Relaxed structures from a DFT study of atomic O adsorbed on diamond(100)-(2×1), with one H on each dimer atom

They can include metastable forms and reference structures, such as a clean host or a free molecule. Learned potentials proposed many of the starting structures, and made any amorphous part.

A slab (C128H32O), relaxed in r2SCAN+rVV10 with the first 64 atoms held:
161
Lattice="10.0616 0 0 0 10.0616 0 0 0 25" pbc="T T F"
H 0 0.053 5.001
H 2.515 0.054 5
H 5.031 0.055 5
H 7.546 0.054 5
H 0 2.539 5.028
H 2.516 2.54 5.028
H 5.031 2.541 5.029
H 7.546 2.54 5.028
H 0 5.085 5
H 2.516 5.085 5
H 5.031 5.085 5.001
H 7.546 5.085 5
H 0 7.57 5.028
H 2.517 7.57 5.029
H 5.031 7.57 5.028
H 7.545 7.57 5.029
C 0 0.473 6.012
C 2.515 0.473 6.011
C 5.031 0.474 6.012
C 7.546 0.473 6.011
C 0 2.096 6.029
C 2.515 2.097 6.029
C 5.031 2.097 6.03
C 7.546 2.097 6.029
C 0 5.504 6.012
C 2.515 5.504 6.012
C 5.031 5.504 6.012
C 7.546 5.504 6.012
C 0 7.127 6.03
C 2.516 7.127 6.03
C 5.031 7.127 6.029
C 7.546 7.127 6.03
C 1.258 0.11 6.818
C 3.773 0.11 6.818
C 6.288 0.11 6.818
C 8.804 0.11 6.818
C 1.258 2.446 6.843
C 3.773 2.446 6.844
C 6.289 2.446 6.844
C 8.804 2.446 6.843
C 1.258 5.141 6.818
C 3.773 5.141 6.819
C 6.288 5.141 6.819
C 8.804 5.141 6.818
C 1.258 7.477 6.843
C 3.774 7.477 6.843
C 6.288 7.477 6.843
C 8.804 7.477 6.843
C 1.258 3.808 7.638
C 3.773 3.808 7.638
C 6.289 3.808 7.638
C 8.804 3.808 7.638
C 1.258 8.839 7.638
C 3.773 8.839 7.638
C 6.288 8.839 7.638
C 8.804 8.839 7.638
C 1.258 1.258 7.823
C 3.773 1.258 7.823
C 6.288 1.258 7.823
C 8.804 1.258 7.823
C 1.258 6.289 7.823
C 3.773 6.289 7.824
C 6.288 6.289 7.824
C 8.804 6.289 7.823
C 0 3.808 8.563
C 2.515 3.808 8.563
C 5.031 3.808 8.563
C 7.546 3.808 8.563
C 0.001 8.84 8.564
C 2.515 8.84 8.564
C 5.03 8.84 8.564
C 7.546 8.839 8.563
C 0 1.261 8.675
C 2.515 1.261 8.675
C 5.03 1.261 8.675
C 7.546 1.261 8.675
C 0.001 6.292 8.675
C 2.515 6.292 8.675
C 5.03 6.292 8.676
C 7.546 6.291 8.675
C 0 2.556 9.456
C 2.516 2.556 9.456
C 5.031 2.556 9.456
C 7.546 2.555 9.457
C 0.001 7.587 9.457
C 2.515 7.587 9.457
C 5.03 7.587 9.458
C 7.546 7.586 9.456
C 0.001 0.009 9.569
C 2.516 0.009 9.57
C 5.03 0.009 9.57
C 7.546 0.008 9.569
C 0 5.039 9.567
C 2.516 5.038 9.568
C 5.031 5.038 9.568
C 7.546 5.039 9.568
C 1.258 2.559 10.307
C 3.773 2.558 10.308
C 6.288 2.558 10.308
C 8.804 2.558 10.308
C 1.259 7.589 10.31
C 3.771 7.588 10.31
C 6.288 7.589 10.308
C 8.804 7.588 10.307
C 1.259 0.012 10.496
C 3.772 0.011 10.497
C 6.288 0.009 10.495
C 8.804 0.009 10.494
C 1.256 5.038 10.492
C 3.775 5.038 10.492
C 6.289 5.039 10.494
C 8.804 5.039 10.493
C 1.259 1.374 11.29
C 3.772 1.373 11.29
C 6.288 1.371 11.29
C 8.804 1.371 11.29
C 1.258 3.708 11.311
C 3.774 3.707 11.311
C 6.288 3.706 11.313
C 8.804 3.707 11.313
C 1.258 6.397 11.288
C 3.774 6.397 11.288
C 6.288 6.401 11.289
C 8.803 6.4 11.288
C 1.258 8.74 11.315
C 3.775 8.738 11.316
C 6.287 8.737 11.312
C 8.803 8.737 11.31
C 0.001 1.722 12.103
C 2.516 1.728 12.105
C 5.03 1.721 12.104
C 7.546 1.721 12.103
C 0 3.345 12.119
C 2.516 3.347 12.117
C 5.031 3.344 12.119
C 7.546 3.344 12.119
C 0 6.748 12.102
C 2.516 6.743 12.096
C 5.031 6.751 12.103
C 7.546 6.751 12.102
C 2.521 8.368 12.125
C 5.033 8.372 12.123
C 7.546 8.374 12.118
C 10.059 8.371 12.118
H 0.003 1.283 13.106
H 2.518 1.281 13.1
H 5.025 1.278 13.104
H 7.545 1.281 13.105
H 0.001 3.764 13.13
H 2.516 3.768 13.127
H 5.03 3.764 13.13
H 7.546 3.763 13.131
H 2.52 6.327 13.11
H 5.03 6.311 13.105
H 7.546 6.311 13.104
H 10.06 6.306 13.104
H 5.031 8.789 13.131
H 7.545 8.795 13.129
H 10.026 8.799 13.126
O 2.594 8.923 13.427
H 1.79 8.679 13.895

A slab (C128H32O), relaxed in r2SCAN+rVV10 with the first 64 atoms held:
161
Lattice="10.0616 0 0 0 10.0616 0 0 0 25" pbc="T T F"
H 0 0.053 5.001
H 2.515 0.054 5
H 5.031 0.055 5
H 7.546 0.054 5
H 0 2.539 5.028
H 2.516 2.54 5.028
H 5.031 2.541 5.029
H 7.546 2.54 5.028
H 0 5.085 5
H 2.516 5.085 5
H 5.031 5.085 5.001
H 7.546 5.085 5
H 0 7.57 5.028
H 2.517 7.57 5.029
H 5.031 7.57 5.028
H 7.545 7.57 5.029
C 0 0.473 6.012
C 2.515 0.473 6.011
C 5.031 0.474 6.012
C 7.546 0.473 6.011
C 0 2.096 6.029
C 2.515 2.097 6.029
C 5.031 2.097 6.03
C 7.546 2.097 6.029
C 0 5.504 6.012
C 2.515 5.504 6.012
C 5.031 5.504 6.012
C 7.546 5.504 6.012
C 0 7.127 6.03
C 2.516 7.127 6.03
C 5.031 7.127 6.029
C 7.546 7.127 6.03
C 1.258 0.11 6.818
C 3.773 0.11 6.818
C 6.288 0.11 6.818
C 8.804 0.11 6.818
C 1.258 2.446 6.843
C 3.773 2.446 6.844
C 6.289 2.446 6.844
C 8.804 2.446 6.843
C 1.258 5.141 6.818
C 3.773 5.141 6.819
C 6.288 5.141 6.819
C 8.804 5.141 6.818
C 1.258 7.477 6.843
C 3.774 7.477 6.843
C 6.288 7.477 6.843
C 8.804 7.477 6.843
C 1.258 3.808 7.638
C 3.773 3.808 7.638
C 6.289 3.808 7.638
C 8.804 3.808 7.638
C 1.258 8.839 7.638
C 3.773 8.839 7.638
C 6.288 8.839 7.638
C 8.804 8.839 7.638
C 1.258 1.258 7.823
C 3.773 1.258 7.823
C 6.288 1.258 7.823
C 8.804 1.258 7.823
C 1.258 6.289 7.823
C 3.773 6.289 7.824
C 6.288 6.289 7.824
C 8.804 6.289 7.823
C 0 3.808 8.563
C 2.515 3.809 8.563
C 5.031 3.809 8.563
C 7.547 3.809 8.563
C 0 8.839 8.563
C 2.516 8.839 8.564
C 5.031 8.839 8.564
C 7.546 8.839 8.564
C 0 1.261 8.675
C 2.516 1.26 8.675
C 5.031 1.261 8.675
C 7.546 1.26 8.675
C 0 6.292 8.674
C 2.515 6.292 8.675
C 5.031 6.292 8.675
C 7.546 6.292 8.675
C 0 2.555 9.456
C 2.515 2.555 9.456
C 5.031 2.556 9.456
C 7.547 2.555 9.456
C 0 7.586 9.456
C 2.516 7.587 9.457
C 5.031 7.587 9.457
C 7.546 7.587 9.457
C 0 0.008 9.569
C 2.516 0.008 9.57
C 5.031 0.008 9.57
C 7.546 0.008 9.57
C 0 5.039 9.568
C 2.515 5.039 9.567
C 5.031 5.039 9.567
C 7.547 5.039 9.567
C 1.258 2.558 10.308
C 3.773 2.559 10.307
C 6.289 2.559 10.307
C 8.804 2.558 10.308
C 1.257 7.589 10.308
C 3.774 7.588 10.309
C 6.287 7.588 10.309
C 8.804 7.589 10.307
C 1.258 0.008 10.495
C 3.774 0.009 10.497
C 6.287 0.009 10.497
C 8.804 0.008 10.495
C 1.257 5.04 10.493
C 3.772 5.04 10.491
C 6.29 5.04 10.491
C 8.804 5.04 10.493
C 1.258 1.371 11.29
C 3.772 1.373 11.292
C 6.29 1.373 11.291
C 8.804 1.371 11.29
C 1.257 3.707 11.312
C 3.772 3.71 11.309
C 6.29 3.71 11.309
C 8.804 3.707 11.312
C 1.258 6.401 11.288
C 3.772 6.398 11.287
C 6.289 6.398 11.287
C 8.804 6.401 11.288
C 1.258 8.736 11.313
C 3.771 8.735 11.318
C 6.29 8.735 11.318
C 8.803 8.736 11.313
C 0 1.722 12.103
C 2.515 1.724 12.104
C 5.031 1.736 12.098
C 7.547 1.724 12.104
C 0 3.345 12.119
C 2.515 3.347 12.119
C 7.546 3.347 12.119
C 5.031 3.355 12.113
C 2.515 6.75 12.102
C 5.031 6.743 12.095
C 0 6.752 12.102
C 7.546 6.75 12.102
C 0 8.374 12.119
C 2.513 8.371 12.122
C 5.031 8.353 12.131
C 7.549 8.371 12.122
H 0 1.281 13.105
H 2.513 1.283 13.107
H 5.032 1.346 13.123
H 7.548 1.283 13.106
H 0 3.765 13.13
H 2.516 3.768 13.129
H 5.031 3.773 13.124
H 7.546 3.768 13.129
H 0 6.311 13.104
H 2.517 6.312 13.105
H 5.031 6.334 13.11
H 7.544 6.312 13.105
H 0 8.793 13.13
H 2.514 8.782 13.133
H 7.548 8.782 13.133
O 5.03 8.771 13.485
H 5.023 9.734 13.498

A slab (C128H32O, net moment 2 μB), relaxed in r2SCAN+rVV10 with the first 64 atoms held:
161
Lattice="10.0616 0 0 0 10.0616 0 0 0 25" pbc="T T F"
H 0 0.053 5.001
H 2.515 0.054 5
H 5.031 0.055 5
H 7.546 0.054 5
H 0 2.539 5.028
H 2.516 2.54 5.028
H 5.031 2.541 5.029
H 7.546 2.54 5.028
H 0 5.085 5
H 2.516 5.085 5
H 5.031 5.085 5.001
H 7.546 5.085 5
H 0 7.57 5.028
H 2.517 7.57 5.029
H 5.031 7.57 5.028
H 7.545 7.57 5.029
C 0 0.473 6.012
C 2.515 0.473 6.011
C 5.031 0.474 6.012
C 7.546 0.473 6.011
C 0 2.096 6.029
C 2.515 2.097 6.029
C 5.031 2.097 6.03
C 7.546 2.097 6.029
C 0 5.504 6.012
C 2.515 5.504 6.012
C 5.031 5.504 6.012
C 7.546 5.504 6.012
C 0 7.127 6.03
C 2.516 7.127 6.03
C 5.031 7.127 6.029
C 7.546 7.127 6.03
C 1.258 0.11 6.818
C 3.773 0.11 6.818
C 6.288 0.11 6.818
C 8.804 0.11 6.818
C 1.258 2.446 6.843
C 3.773 2.446 6.844
C 6.289 2.446 6.844
C 8.804 2.446 6.843
C 1.258 5.141 6.818
C 3.773 5.141 6.819
C 6.288 5.141 6.819
C 8.804 5.141 6.818
C 1.258 7.477 6.843
C 3.774 7.477 6.843
C 6.288 7.477 6.843
C 8.804 7.477 6.843
C 1.258 3.808 7.638
C 3.773 3.808 7.638
C 6.289 3.808 7.638
C 8.804 3.808 7.638
C 1.258 8.839 7.638
C 3.773 8.839 7.638
C 6.288 8.839 7.638
C 8.804 8.839 7.638
C 1.258 1.258 7.823
C 3.773 1.258 7.823
C 6.288 1.258 7.823
C 8.804 1.258 7.823
C 1.258 6.289 7.823
C 3.773 6.289 7.824
C 6.288 6.289 7.824
C 8.804 6.289 7.823
C 0 3.808 8.564
C 2.515 3.809 8.563
C 5.031 3.809 8.563
C 7.547 3.809 8.563
C 0 8.839 8.564
C 2.515 8.84 8.563
C 5.031 8.839 8.563
C 7.546 8.84 8.563
C 0 1.261 8.675
C 2.515 1.26 8.675
C 5.031 1.261 8.675
C 7.546 1.26 8.675
C 0 6.292 8.675
C 2.515 6.291 8.675
C 5.031 6.291 8.675
C 7.546 6.291 8.675
C 0 2.555 9.457
C 2.513 2.555 9.456
C 5.031 2.557 9.456
C 7.549 2.555 9.456
C 0 7.587 9.457
C 2.513 7.587 9.456
C 5.031 7.586 9.456
C 7.549 7.587 9.456
C 0 0.008 9.57
C 2.514 0.008 9.569
C 5.031 0.008 9.569
C 7.547 0.008 9.569
C 0 5.039 9.569
C 2.514 5.039 9.569
C 5.031 5.039 9.57
C 7.547 5.039 9.569
C 1.257 2.558 10.309
C 3.77 2.565 10.304
C 6.291 2.565 10.304
C 8.805 2.558 10.309
C 1.257 7.589 10.309
C 3.77 7.583 10.305
C 6.291 7.583 10.304
C 8.805 7.589 10.309
C 1.258 0.009 10.496
C 3.772 0.009 10.494
C 6.289 0.009 10.494
C 8.804 0.009 10.496
C 1.257 5.04 10.495
C 3.772 5.04 10.495
C 6.29 5.04 10.495
C 8.805 5.04 10.495
C 1.258 1.372 11.291
C 3.771 1.362 11.295
C 6.29 1.362 11.295
C 8.804 1.372 11.291
C 1.257 3.707 11.314
C 3.769 3.71 11.313
C 6.292 3.71 11.313
C 8.805 3.707 11.313
C 1.257 6.402 11.29
C 3.769 6.399 11.289
C 6.292 6.399 11.289
C 8.805 6.402 11.29
C 1.258 8.737 11.315
C 3.772 8.746 11.319
C 6.29 8.746 11.319
C 8.804 8.737 11.314
C 5.031 1.754 12.021
C 5.031 8.343 12.039
C 0 1.722 12.105
C 2.513 1.723 12.11
C 7.548 1.723 12.11
C 0 3.344 12.121
C 2.514 3.345 12.122
C 5.031 3.34 12.117
C 7.548 3.345 12.121
C 0 6.752 12.104
C 2.514 6.752 12.105
C 5.031 6.756 12.101
C 7.548 6.751 12.104
C 0 8.375 12.122
C 2.513 8.373 12.127
C 7.548 8.373 12.127
H 0 1.282 13.107
H 2.516 1.284 13.111
H 7.545 1.284 13.111
H 5.031 3.739 13.137
H 0 3.763 13.132
H 2.515 3.764 13.132
H 7.547 3.764 13.132
H 0 6.312 13.106
H 2.515 6.311 13.106
H 5.031 6.334 13.111
H 7.547 6.311 13.106
H 0 8.793 13.132
H 2.516 8.791 13.136
H 7.545 8.791 13.136
H 5.017 0.778 13.852
H 5.017 9.33 13.869
O 5.006 0.03 14.476

A slab (C128H32O, net moment 2 μB), relaxed in r2SCAN+rVV10 with the first 64 atoms held:
161
Lattice="10.0616 0 0 0 10.0616 0 0 0 25" pbc="T T F"
H 0 0.05 5
H 2.52 0.05 5
H 7.55 0.05 5
H 5.03 0.06 5
H 0 2.54 5.03
H 2.52 2.54 5.03
H 5.03 2.54 5.03
H 7.55 2.54 5.03
H 0 5.08 5
H 2.52 5.08 5
H 5.03 5.08 5
H 7.55 5.08 5
H 0 7.57 5.03
H 2.52 7.57 5.03
H 5.03 7.57 5.03
H 7.54 7.57 5.03
C 0 0.47 6.01
C 2.52 0.47 6.01
C 5.03 0.47 6.01
C 7.55 0.47 6.01
C 0 2.1 6.03
C 2.52 2.1 6.03
C 5.03 2.1 6.03
C 7.55 2.1 6.03
C 0 5.5 6.01
C 2.52 5.5 6.01
C 5.03 5.5 6.01
C 7.55 5.5 6.01
C 0 7.13 6.03
C 2.52 7.13 6.03
C 5.03 7.13 6.03
C 7.55 7.13 6.03
C 1.26 0.11 6.82
C 3.77 0.11 6.82
C 6.29 0.11 6.82
C 8.8 0.11 6.82
C 1.26 2.45 6.84
C 3.77 2.45 6.84
C 6.29 2.45 6.84
C 8.8 2.45 6.84
C 1.26 5.14 6.82
C 3.77 5.14 6.82
C 6.29 5.14 6.82
C 8.8 5.14 6.82
C 1.26 7.48 6.84
C 3.77 7.48 6.84
C 6.29 7.48 6.84
C 8.8 7.48 6.84
C 1.26 3.81 7.64
C 3.77 3.81 7.64
C 6.29 3.81 7.64
C 8.8 3.81 7.64
C 1.26 8.84 7.64
C 3.77 8.84 7.64
C 6.29 8.84 7.64
C 8.8 8.84 7.64
C 1.26 1.26 7.82
C 3.77 1.26 7.82
C 6.29 1.26 7.82
C 8.8 1.26 7.82
C 1.26 6.29 7.82
C 3.77 6.29 7.82
C 6.29 6.29 7.82
C 8.8 6.29 7.82
C 2.515 3.81 8.565
C 5.03 3.81 8.563
C 7.545 3.81 8.566
C 10.06 3.81 8.563
C 2.515 8.841 8.565
C 5.03 8.841 8.562
C 7.545 8.84 8.565
C 10.06 8.841 8.562
C -0.001 1.262 8.671
C 2.515 1.262 8.673
C 5.03 1.262 8.671
C 7.545 1.263 8.674
C 2.515 6.293 8.674
C 5.03 6.293 8.672
C 7.545 6.293 8.674
C 10.061 6.293 8.671
C 2.515 2.556 9.456
C 5.032 2.557 9.455
C 7.545 2.557 9.457
C 10.058 2.557 9.454
C 2.515 7.588 9.456
C 5.032 7.587 9.455
C 7.545 7.587 9.457
C 10.058 7.587 9.454
C 2.515 0.01 9.569
C 5.031 0.01 9.567
C 7.545 0.01 9.569
C 10.06 0.01 9.567
C 2.515 5.041 9.569
C 5.031 5.041 9.568
C 7.545 5.041 9.57
C 10.06 5.041 9.568
C 1.254 2.553 10.304
C 3.775 2.553 10.304
C 6.288 2.559 10.309
C 8.803 2.559 10.308
C 1.254 7.596 10.303
C 3.775 7.596 10.304
C 6.288 7.589 10.309
C 8.803 7.589 10.308
C 1.255 0.011 10.494
C 3.774 0.011 10.494
C 6.288 0.01 10.494
C 8.803 0.01 10.494
C 1.256 5.041 10.494
C 3.773 5.041 10.494
C 6.287 5.041 10.495
C 8.803 5.041 10.495
C 1.253 1.369 11.289
C 3.776 1.369 11.289
C 6.288 1.372 11.289
C 8.803 1.372 11.289
C 1.255 3.716 11.318
C 3.774 3.716 11.318
C 6.287 3.707 11.314
C 8.803 3.707 11.313
C 1.255 6.394 11.294
C 3.774 6.394 11.295
C 6.287 6.404 11.29
C 8.803 6.404 11.29
C 1.253 8.742 11.312
C 3.776 8.742 11.312
C 6.288 8.739 11.313
C 8.803 8.739 11.312
C 2.514 3.314 12.038
C 2.514 6.787 12.02
C 2.514 1.726 12.1
C 5.031 1.722 12.104
C 7.545 1.722 12.103
C 10.059 1.722 12.104
C 5.032 3.343 12.126
C 7.545 3.345 12.121
C 10.059 3.343 12.126
C 5.032 6.755 12.11
C 7.545 6.754 12.104
C 10.059 6.755 12.109
C 2.514 8.372 12.116
C 5.031 8.377 12.121
C 7.545 8.377 12.12
C 10.059 8.377 12.121
H 2.514 1.304 13.11
H 5.03 1.281 13.106
H 7.545 1.282 13.105
H 10.06 1.281 13.105
H 0 3.762 13.135
H 5.029 3.762 13.136
H 7.545 3.763 13.131
H 0 6.316 13.11
H 5.029 6.316 13.111
H 7.546 6.315 13.106
H 2.514 8.772 13.136
H 5.03 8.796 13.131
H 7.545 8.795 13.13
H 10.06 8.796 13.131
H 2.512 4.297 13.873
H 2.513 5.806 13.851
O 2.511 5.06 14.478
